Relaxed point defects in CuMg14AlO16 (Pmmm)

Each is one defect in a periodic cell, named by the atoms that it adds and removes. Nearby atoms may have rearranged, and its site needn't be the most stable one. Unless it was free, the lattice is the bulk crystal's, which may come from another functional.

One Cu vacancy (Al8Cu7Mg112O128, charge -1), relaxed in r2SCAN:
255
Lattice="8.3523 -8.4042 -8.4683 8.3523 8.4042 -8.4683 8.3523 -8.4042 8.4683" pbc="T T T"
O 14.617 -2.092 -14.812
O 14.616 2.092 -14.812
Mg 16.705 -4.193 -12.71
Mg 14.621 -2.096 -12.714
O 12.53 -1.993 -12.703
O 16.705 -1.992 -12.704
Al 12.539 0 -12.703
O 14.616 0 -12.704
O 12.529 1.993 -12.703
O 12.53 0 -10.875
Mg 10.437 -4.208 -10.561
O 12.53 -4.197 -10.638
Mg 14.615 -4.202 -10.57
O 16.705 -4.202 -10.636
Mg 18.794 -4.201 -10.57
O 14.618 -2.089 -10.593
Mg 16.704 -2.081 -10.552
O 14.618 2.088 -10.592
Mg 10.437 4.208 -10.561
O 12.53 4.197 -10.638
Mg 12.52 -6.325 -10.533
Mg 16.705 -6.32 -10.547
Mg 20.89 -6.325 -10.534
Mg 12.529 -2.083 -10.549
Mg 10.441 0 -10.543
Mg 14.62 -0.001 -10.547
Mg 12.53 2.083 -10.549
Mg 10.41 -6.363 -8.469
Mg 22.999 -6.363 -8.468
Mg 14.607 -6.322 -8.468
Mg 18.802 -6.322 -8.468
O 8.352 -6.183 -8.468
O 12.535 -6.169 -8.468
O 16.704 -6.207 -8.468
O 20.874 -6.169 -8.468
Mg 8.352 -4.207 -8.468
O 10.442 -4.191 -8.468
Mg 12.523 -4.196 -8.468
O 14.622 -4.196 -8.468
Mg 16.704 -4.202 -8.468
O 18.787 -4.196 -8.468
O 8.352 -2.2 -8.468
O 12.532 -2.199 -8.468
O 16.705 -2.204 -8.468
Mg 10.44 -2.08 -8.468
Mg 14.619 -2.077 -8.468
Cu 8.352 0 -8.468
O 10.443 0 -8.468
Cu 12.531 0 -8.468
O 14.621 0 -8.468
Mg 10.44 2.08 -8.468
Mg 14.619 2.077 -8.468
O 8.352 2.2 -8.468
O 12.532 2.199 -8.468
Mg 8.353 4.207 -8.468
O 10.443 4.191 -8.468
Mg 12.523 4.196 -8.468
O 8.352 6.183 -8.468
Mg 10.414 -8.405 -6.443
Mg 14.608 -8.404 -6.395
Mg 18.801 -8.404 -6.395
Mg 22.995 -8.404 -6.443
Mg 8.352 -6.355 -6.439
Mg 12.52 -6.325 -6.403
Mg 16.705 -6.32 -6.389
Mg 20.89 -6.325 -6.403
Mg 10.436 -4.208 -6.375
Mg 14.615 -4.201 -6.366
Mg 18.794 -4.201 -6.366
Mg 8.352 -2.087 -6.39
Mg 12.529 -2.083 -6.387
Mg 16.705 -2.081 -6.384
Mg 10.441 0 -6.393
Mg 14.62 0 -6.389
Mg 8.352 2.086 -6.39
Mg 12.529 2.083 -6.387
Mg 10.436 4.208 -6.375
Mg 8.352 6.355 -6.44
O 10.441 -10.496 -6.344
O 14.617 -10.494 -6.345
O 18.792 -10.494 -6.345
O 10.44 -6.312 -6.344
O 14.617 -6.314 -6.345
O 18.792 -6.314 -6.345
O 8.352 -4.196 -6.299
O 12.529 -4.197 -6.298
O 16.704 -4.202 -6.301
O 6.263 -2.086 -6.344
O 10.441 -2.087 -6.344
O 14.618 -2.088 -6.344
O 6.263 2.087 -6.344
O 10.441 2.086 -6.344
O 14.618 2.088 -6.344
O 8.352 4.196 -6.299
O 12.529 4.197 -6.299
O 8.352 -8.404 -6.072
O 12.531 -8.404 -6.052
O 16.705 -8.404 -6.065
O 20.878 -8.404 -6.052
O 8.352 0 -6.06
O 12.53 0 -6.061
Al 8.352 -8.404 -4.252
Mg 10.436 -10.5 -4.245
Mg 14.614 -10.505 -4.235
Mg 18.795 -10.505 -4.234
O 12.527 -10.397 -4.234
O 16.705 -10.394 -4.236
O 10.441 -8.404 -4.236
Al 12.518 -8.404 -4.234
O 14.62 -8.404 -4.234
Al 16.705 -8.404 -4.235
O 18.789 -8.404 -4.234
O 8.352 -6.412 -4.235
O 12.527 -6.411 -4.234
O 16.704 -6.415 -4.236
Mg 6.269 -6.308 -4.245
Mg 10.436 -6.308 -4.246
Mg 14.614 -6.304 -4.234
Mg 18.795 -6.304 -4.235
Mg 4.176 -4.202 -4.234
O 6.264 -4.201 -4.234
Mg 8.352 -4.211 -4.242
O 10.44 -4.202 -4.234
Mg 12.528 -4.202 -4.234
O 14.617 -4.203 -4.234
Mg 16.705 -4.193 -4.227
O 18.793 -4.203 -4.234
Mg 6.262 -2.101 -4.234
Mg 10.443 -2.101 -4.234
Mg 14.621 -2.096 -4.223
O 4.175 -1.993 -4.234
O 8.352 -1.99 -4.232
O 12.53 -1.993 -4.234
O 16.705 -1.993 -4.232
O 6.268 0 -4.234
Al 8.352 0 -4.233
O 10.437 0 -4.234
Al 12.539 0 -4.234
O 14.616 0 -4.232
O 4.175 1.993 -4.234
O 8.352 1.99 -4.232
O 12.529 1.993 -4.234
Mg 6.262 2.101 -4.234
Mg 10.442 2.101 -4.234
Mg 4.176 4.202 -4.234
O 6.264 4.202 -4.234
O 10.44 4.201 -4.234
O 8.352 -8.404 -2.414
O 12.527 -8.404 -2.407
O 16.705 -8.404 -2.408
O 4.178 0 -2.417
O 8.352 0 -2.404
O 12.526 0 -2.416
O 12.528 -12.601 -2.17
O 16.705 -12.6 -2.169
O 8.352 -4.202 -2.168
O 12.528 -4.207 -2.17
O 16.705 -4.208 -2.169
Mg 14.62 -12.613 -2.093
O 10.439 -10.492 -2.124
Mg 12.527 -10.488 -2.081
O 14.615 -10.491 -2.124
Mg 16.704 -10.491 -2.078
O 18.794 -10.49 -2.124
Mg 10.437 -8.404 -2.079
Mg 14.616 -8.405 -2.075
Mg 8.352 -6.323 -2.084
O 10.439 -6.316 -2.124
Mg 12.528 -6.321 -2.081
O 14.616 -6.318 -2.124
Mg 16.705 -6.318 -2.078
O 18.794 -6.318 -2.124
Mg 6.263 -4.204 -2.102
Mg 10.442 -4.203 -2.102
Mg 14.621 -4.197 -2.093
Mg 4.167 -2.079 -2.066
O 6.264 -2.091 -2.124
Mg 8.352 -2.084 -2.079
O 10.439 -2.09 -2.123
Mg 12.537 -2.079 -2.066
O 14.616 -2.093 -2.125
Mg 6.256 -0.001 -2.073
Mg 10.449 0 -2.073
O 6.265 2.089 -2.123
O 10.44 2.09 -2.124
O 14.617 2.091 -2.124
Mg 16.706 -14.759 -2.028
Mg 16.704 -2.05 -2.029
Mg 2.062 0 -2.025
Mg 14.643 -0.001 -2.026
Mg 12.534 -12.6 0
O 14.614 -12.596 0
O 12.525 -10.603 0
Mg 10.438 -10.481 0
Mg 14.617 -10.484 0
Cu 8.352 -8.404 0
O 10.436 -8.404 0
Cu 12.525 -8.404 0
O 14.614 -8.404 0
Mg 10.438 -6.327 0
Mg 14.617 -6.324 0
O 8.352 -6.2 0
O 12.525 -6.206 0
O 6.27 -4.208 0
Mg 8.353 -4.202 0
O 10.435 -4.208 0
Mg 12.535 -4.208 0
O 14.615 -4.213 0
O 4.182 -2.235 0
O 8.352 -2.198 0
O 12.522 -2.235 0
Mg 6.255 -2.082 -0.001
Mg 10.45 -2.082 0
Mg 2.058 -2.041 0
Mg 14.647 -2.041 -0.001
O 2.159 0 0
Cu 4.177 0 0
O 6.244 0 0
Cu 8.352 0 0
O 10.46 0 0
Cu 12.529 0 -0.001
O 14.546 0 0
Mg 14.62 -12.612 2.093
O 10.439 -10.493 2.124
Mg 12.528 -10.488 2.081
Mg 10.437 -8.404 2.079
Mg 14.616 -8.404 2.075
Mg 8.352 -6.323 2.084
O 10.439 -6.316 2.124
Mg 12.527 -6.321 2.081
Mg 6.262 -4.203 2.102
Mg 10.441 -4.203 2.102
Mg 14.62 -4.196 2.093
Mg 4.167 -2.079 2.066
Mg 8.352 -2.084 2.079
Mg 12.537 -2.079 2.065
O 12.527 -12.602 2.17
O 8.352 -4.202 2.168
O 12.527 -4.207 2.17
O 8.352 -8.404 2.414
O 12.527 -8.404 2.407
Mg 10.436 -10.5 4.246
O 10.44 -8.404 4.236
Al 12.518 -8.404 4.235
O 8.352 -6.412 4.236
Mg 6.269 -6.308 4.246
Mg 10.436 -6.308 4.245
Mg 4.176 -4.202 4.234
O 6.264 -4.201 4.235
Mg 8.352 -4.212 4.242
O 10.44 -4.201 4.234
Al 8.354 -8.404 4.251
O 8.352 -8.404 6.072
O 10.44 -10.496 6.344
O 10.441 -6.312 6.343
